Relaxed crystal structures

FeNiAs (Pm), relaxed in r2SCAN:
{"group": "Pm", "cell": {"a": 5.993, "b": 3.662, "c": 6.038, "beta": 119.28}, "sites": [["Fe", "1a", 0, 0, 0], ["Fe", "1a", 0.1793, 0, 0.6255], ["Fe", "1a", 0.5807, 0, 0.4174], ["Ni", "1b", 0.3416, 0.5, 0.0174], ["Ni", "1b", 0.5822, 0.5, 0.7605], ["Ni", "1b", 0.8409, 0.5, 0.2661], ["As", "1a", 0.5957, 0, 0.0166], ["As", "1b", 0.2545, 0.5, 0.3466], ["As", "1b", 0.9211, 0.5, 0.6804]]}
